Relaxed structures: P4/mbm YB4(001) on Pm-3m Ni3Si(100)

1 cell of YB4(001) on 4 of Ni3Si(100), with [010] along [010]; the film is strained by −2.5% and −2.5% in the plane and +0.9% along its normal. The learned potential PET-MAD placed the film on the substrate, for up to three pairs of terminations. DFT then relaxed up to 6 Å on each side of the interface, with the rest of the substrate held and the rest of the film rigid, and the same atoms of each slab alone.

The interface (48 B, 48 Ni, 16 Si and 12 Y atoms), relaxed in r2SCAN+rVV10:
124
Lattice="6.9158 0 0 0 6.9158 0 0 0 38.4" pbc="T T F"
Ni 1.73 1.729 7.241
Ni 5.187 1.729 7.241
Ni 1.73 5.187 7.241
Ni 5.187 5.187 7.241
Si 0 0.001 7.376
Si 3.458 0.001 7.376
Si 0 3.459 7.376
Si 3.458 3.459 7.376
Ni 1.729 0.002 8.991
Ni 5.186 0.002 8.991
Ni 3.457 1.73 8.99
Ni 6.915 1.73 8.99
Ni 1.729 3.46 8.991
Ni 5.186 3.46 8.991
Ni 3.457 5.188 8.99
Ni 6.915 5.188 8.99
Si 0.002 0 10.735
Si 3.46 0 10.735
Ni 1.728 1.729 10.721
Ni 5.186 1.729 10.721
Si 0.002 3.458 10.735
Si 3.46 3.458 10.735
Ni 1.728 5.187 10.721
Ni 5.186 5.187 10.721
Ni 1.729 0 12.441
Ni 5.187 0 12.441
Ni 0 1.729 12.441
Ni 3.458 1.729 12.441
Ni 1.729 3.458 12.441
Ni 5.187 3.458 12.441
Ni 0 5.187 12.441
Ni 3.458 5.187 12.441
Si 0 0 14.17
Si 3.458 0 14.17
Ni 1.729 1.729 14.17
Ni 5.187 1.729 14.17
Si 0 3.458 14.17
Si 3.458 3.458 14.17
Ni 1.729 5.187 14.17
Ni 5.187 5.187 14.17
Ni 1.728 0.007 15.898
Ni 0.008 1.73 15.897
Ni 3.45 1.728 15.898
Ni 1.73 3.45 15.897
Ni 5.186 3.465 15.897
Ni 3.465 5.187 15.897
Ni 6.908 5.186 15.897
Ni 5.187 6.908 15.897
Si 3.466 0.007 17.621
Ni 5.188 1.728 17.585
Si 6.909 3.45 17.621
Si 3.451 3.465 17.621
Ni 1.729 5.186 17.584
Si 0.008 6.908 17.621
Ni 1.729 1.729 17.661
Ni 5.187 5.186 17.66
Ni 5.197 0.07 19.344
Ni 3.53 1.735 19.344
Ni 6.845 1.722 19.345
Ni 5.177 3.386 19.344
Ni 1.723 3.529 19.345
Ni 0.071 5.176 19.344
Ni 3.387 5.197 19.344
Ni 1.736 6.844 19.344
B 1.73 1.728 20.041
B 5.187 5.186 20.042
B 2.006 0.491 21.334
B 5.792 1.123 21.331
B 0.493 1.451 21.335
B 2.967 2.004 21.334
B 4.584 2.332 21.33
B 1.454 2.964 21.335
B 4.912 3.949 21.335
B 1.126 4.581 21.331
B 6.425 4.91 21.334
B 3.951 5.462 21.335
B 2.334 5.79 21.33
B 5.464 6.422 21.335
B 1.73 1.728 22.455
B 5.188 5.185 22.455
Y 3.92 0.46 23.306
Y 6.456 2.995 23.306
Y 2.998 3.918 23.306
Y 0.463 6.453 23.306
B 1.73 1.728 24.101
B 5.188 5.185 24.101
B 1.997 0.506 25.297
B 5.787 1.128 25.29
B 0.508 1.46 25.296
B 2.952 1.995 25.296
B 4.589 2.327 25.29
B 1.463 2.95 25.296
B 4.921 3.963 25.297
B 1.131 4.586 25.29
B 6.41 4.918 25.296
B 3.967 5.452 25.297
B 2.33 5.785 25.291
B 5.455 6.407 25.296
B 1.73 1.729 26.494
B 5.19 5.186 26.493
Y 3.931 0.472 27.328
Y 6.442 2.978 27.329
Y 2.984 3.93 27.328
Y 0.478 6.439 27.327
B 1.73 1.728 28.105
B 5.19 5.184 28.104
B 1.998 0.517 29.321
B 5.795 1.118 29.309
B 0.517 1.459 29.324
B 2.939 1.996 29.323
B 4.579 2.333 29.312
B 1.46 2.937 29.325
B 4.919 3.973 29.322
B 1.123 4.576 29.31
B 6.399 4.915 29.323
B 3.978 5.454 29.322
B 2.338 5.793 29.308
B 5.458 6.394 29.324
B 1.728 1.727 30.628
B 5.188 5.184 30.628
Y 3.909 0.451 31.157
Y 6.46 3.001 31.16
Y 3.003 3.916 31.158
Y 0.455 6.462 31.162

The strained slab of P4/mbm YB4(001) alone (48 B and 12 Y atoms), relaxed in r2SCAN+rVV10:
60
Lattice="6.9158 0 0 0 6.9158 0 0 0 24" pbc="T T F"
B 1.731 1.728 6.595
B 5.189 5.186 6.595
B 1.982 0.437 7.552
B 0.44 1.476 7.553
B 3.022 1.98 7.552
B 1.479 3.019 7.552
B 4.937 3.895 7.552
B 6.48 4.934 7.553
B 3.898 5.437 7.553
B 5.441 6.477 7.552
B 5.774 1.143 7.795
B 4.604 2.312 7.794
B 1.146 4.601 7.795
B 2.316 5.771 7.795
B 1.731 1.728 8.673
B 5.189 5.186 8.673
Y 3.924 0.463 9.562
Y 6.454 2.993 9.562
Y 2.996 3.921 9.562
Y 0.467 6.451 9.562
B 1.731 1.729 10.352
B 5.189 5.186 10.352
B 1.995 0.506 11.558
B 5.785 1.132 11.589
B 0.508 1.465 11.557
B 2.954 1.992 11.557
B 4.593 2.325 11.589
B 1.467 2.952 11.557
B 4.926 3.964 11.558
B 1.135 4.591 11.588
B 6.412 4.923 11.557
B 3.967 5.45 11.558
B 2.328 5.783 11.589
B 5.453 6.409 11.557
B 1.731 1.731 12.754
B 5.191 5.187 12.753
Y 3.932 0.474 13.588
Y 6.444 2.98 13.589
Y 2.985 3.932 13.588
Y 0.479 6.44 13.587
B 1.731 1.729 14.365
B 5.191 5.185 14.364
B 1.999 0.518 15.581
B 5.796 1.119 15.569
B 0.518 1.46 15.584
B 2.94 1.998 15.584
B 4.58 2.335 15.572
B 1.461 2.938 15.585
B 4.921 3.975 15.582
B 1.124 4.578 15.57
B 6.4 4.916 15.583
B 3.979 5.455 15.582
B 2.339 5.795 15.568
B 5.459 6.395 15.584
B 1.73 1.728 16.888
B 5.189 5.185 16.888
Y 3.911 0.453 17.417
Y 6.462 3.003 17.42
Y 3.004 3.918 17.418
Y 0.456 6.463 17.422

The interface (48 B, 48 Ni, 16 Si and 12 Y atoms), relaxed in r2SCAN+rVV10:
124
Lattice="6.9158 0 0 0 6.9158 0 0 0 38.4" pbc="T T F"
Ni 1.73 1.729 6.616
Ni 5.187 1.729 6.616
Ni 1.73 5.187 6.616
Ni 5.187 5.187 6.616
Si 0 0.001 6.751
Si 3.458 0.001 6.751
Si 0 3.459 6.751
Si 3.458 3.459 6.751
Ni 1.729 0.002 8.366
Ni 5.186 0.002 8.366
Ni 3.457 1.73 8.365
Ni 6.915 1.73 8.365
Ni 1.729 3.46 8.366
Ni 5.186 3.46 8.366
Ni 3.457 5.188 8.365
Ni 6.915 5.188 8.365
Si 0.002 0 10.11
Si 3.46 0 10.11
Ni 1.728 1.729 10.096
Ni 5.186 1.729 10.096
Si 0.002 3.458 10.11
Si 3.46 3.458 10.11
Ni 1.728 5.187 10.096
Ni 5.186 5.187 10.096
Ni 1.729 0 11.816
Ni 5.187 0 11.816
Ni 0 1.729 11.816
Ni 3.458 1.729 11.816
Ni 1.729 3.458 11.816
Ni 5.187 3.458 11.816
Ni 0 5.187 11.816
Ni 3.458 5.187 11.816
Si 0 0 13.545
Si 3.458 0 13.545
Ni 1.729 1.729 13.545
Ni 5.187 1.729 13.545
Si 0 3.458 13.545
Si 3.458 3.458 13.545
Ni 1.729 5.187 13.545
Ni 5.187 5.187 13.545
Ni 0.017 1.728 15.236
Ni 3.438 5.185 15.236
Ni 3.452 1.697 15.337
Ni 5.189 3.45 15.284
Ni 1.712 3.455 15.297
Ni 0.003 5.154 15.338
Ni 1.743 6.913 15.297
Ni 5.181 6.909 15.284
Si 3.411 3.422 16.841
Si 0.04 6.88 16.839
Ni 5.318 1.735 17.01
Si 0.022 3.397 17.015
Ni 5.05 5.191 17.006
Si 3.433 6.858 17.016
Ni 1.623 1.764 17.129
Ni 1.832 5.226 17.13
Ni 5.463 0.003 18.494
Ni 4.899 3.466 18.495
Ni 3.521 1.471 18.633
Ni 6.845 4.928 18.627
Ni 1.171 0.059 18.781
Ni 2.268 3.514 18.78
Ni 0.077 2.431 19.378
Ni 3.356 5.891 19.378
Y 5.657 0.305 20.963
Y 2.193 1.258 20.972
Y 4.682 3.761 20.964
Y 1.232 4.715 20.971
B 6.903 2.497 21.494
B 3.437 5.955 21.494
B 3.715 0.255 22.801
B 0.256 1.289 22.807
B 4.046 1.896 22.844
B 5.685 2.231 22.799
B 1.194 2.774 22.808
B 6.625 3.713 22.8
B 3.168 4.747 22.807
B 6.293 5.354 22.842
B 4.654 5.689 22.8
B 2.23 6.232 22.807
B 2.834 3.107 22.853
B 0.59 6.566 22.854
B 6.895 2.502 23.999
B 3.443 5.96 23.999
Y 5.649 0.293 24.806
Y 2.187 1.247 24.807
Y 4.691 3.75 24.806
Y 1.234 4.705 24.807
B 6.895 2.5 25.637
B 3.441 5.958 25.637
B 3.689 0.264 26.829
B 0.266 1.283 26.827
B 4.033 1.89 26.828
B 5.678 2.22 26.83
B 1.199 2.783 26.827
B 2.847 3.106 26.83
B 6.618 3.717 26.828
B 3.195 4.734 26.828
B 6.293 5.364 26.828
B 4.664 5.709 26.827
B 2.218 6.204 26.83
B 0.59 6.553 26.83
B 6.898 2.5 28.043
B 3.443 5.957 28.044
Y 5.612 0.328 28.845
Y 2.147 1.209 28.844
Y 4.728 3.784 28.846
Y 1.272 4.665 28.844
B 6.898 2.499 29.708
B 3.441 5.956 29.707
B 4.021 1.912 30.612
B 2.854 3.079 30.617
B 6.311 5.37 30.615
B 0.565 6.538 30.61
B 3.694 0.322 30.846
B 0.234 1.212 30.838
B 5.612 2.237 30.834
B 1.264 2.747 30.849
B 6.642 3.78 30.847
B 3.181 4.671 30.838
B 4.72 5.695 30.843
B 2.154 6.204 30.837
B 6.89 2.491 31.805
B 3.435 5.952 31.805

The strained slab of P4/mbm YB4(001) alone (48 B and 12 Y atoms), relaxed in r2SCAN+rVV10:
60
Lattice="6.9158 0 0 0 6.9158 0 0 0 24" pbc="T T F"
Y 5.612 0.274 6.594
Y 2.154 1.176 6.595
Y 4.71 3.731 6.595
Y 1.251 4.635 6.595
B 6.89 2.453 7.129
B 3.432 5.911 7.129
B 3.705 0.209 8.417
B 0.248 1.24 8.417
B 4.038 1.847 8.414
B 5.677 2.18 8.417
B 1.187 2.727 8.418
B 2.826 3.059 8.414
B 6.616 3.667 8.417
B 3.158 4.698 8.417
B 6.284 5.305 8.414
B 4.645 5.638 8.417
B 2.219 6.185 8.418
B 0.58 6.517 8.414
B 6.889 2.454 9.623
B 3.432 5.912 9.623
Y 5.636 0.251 10.411
Y 2.176 1.199 10.41
Y 4.688 3.708 10.41
Y 1.229 4.656 10.41
B 6.889 2.453 11.259
B 3.432 5.911 11.259
B 3.681 0.218 12.446
B 0.259 1.237 12.444
B 4.025 1.844 12.445
B 5.671 2.174 12.447
B 1.192 2.737 12.444
B 2.839 3.06 12.447
B 6.61 3.671 12.445
B 3.187 4.689 12.444
B 6.285 5.318 12.445
B 4.656 5.663 12.444
B 2.21 6.158 12.447
B 0.582 6.507 12.447
B 6.89 2.454 13.66
B 3.435 5.911 13.661
Y 5.604 0.282 14.462
Y 2.14 1.163 14.461
Y 4.72 3.738 14.463
Y 1.264 4.619 14.461
B 6.89 2.453 15.325
B 3.433 5.91 15.324
B 4.014 1.866 16.229
B 2.846 3.033 16.234
B 6.304 5.324 16.232
B 0.557 6.492 16.227
B 3.686 0.277 16.463
B 0.227 1.166 16.455
B 5.604 2.191 16.451
B 1.256 2.701 16.466
B 6.634 3.734 16.464
B 3.174 4.625 16.455
B 4.712 5.649 16.46
B 2.146 6.158 16.454
B 6.882 2.445 17.422
B 3.427 5.907 17.422
